Relaxed crystal structures

La2MoN3 (Immm), relaxed in r2SCAN:
{"group": "Immm", "cell": {"a": 3.629, "b": 4.018, "c": 13.043}, "sites": [["La", "4i", 0, 0, 0.3538], ["Mo", "2a", 0, 0, 0], ["N", "2d", 0.5, 0, 0.5], ["N", "4i", 0, 0, 0.1552]]}
